Relaxed crystal structures

RbMgAsO4 (P21/m), relaxed in HSE06:
{"group": "P2_1/m", "cell": {"a": 5.445, "b": 5.678, "c": 8.333, "beta": 91.29}, "sites": [["Rb", "2e", 0.2202, 0.25, 0.4719], ["Mg", "2e", 0.1301, 0.25, 0.9807], ["As", "2e", 0.6894, 0.25, 0.786], ["O", "2e", 0.3923, 0.25, 0.8284], ["O", "2e", 0.7219, 0.25, 0.5879], ["O", "4f", 0.1484, 0.5239, 0.1297]]}

MgO (P63/mmc), relaxed in HSE06:
{"group": "P6_3/mmc", "cell": {"a": 3.484, "c": 4.185}, "sites": [["Mg", "2c", "1/3", "2/3", 0.25], ["O", "2d", "1/3", "2/3", 0.75]]}

Rb2Mg6O7 (P42/mnm), relaxed in HSE06:
{"group": "P4_2/mnm", "cell": {"a": 11.413, "c": 3.411}, "sites": [["Rb", "4f", 0.365, 0.365, 0], ["Mg", "4f", 0.119, 0.119, 0], ["Mg", "8i", 0.1378, 0.5967, 0], ["O", "2a", 0, 0, 0], ["O", "4g", 0.3228, 0.6772, 0], ["O", "8i", 0.1478, 0.4267, 0]]}
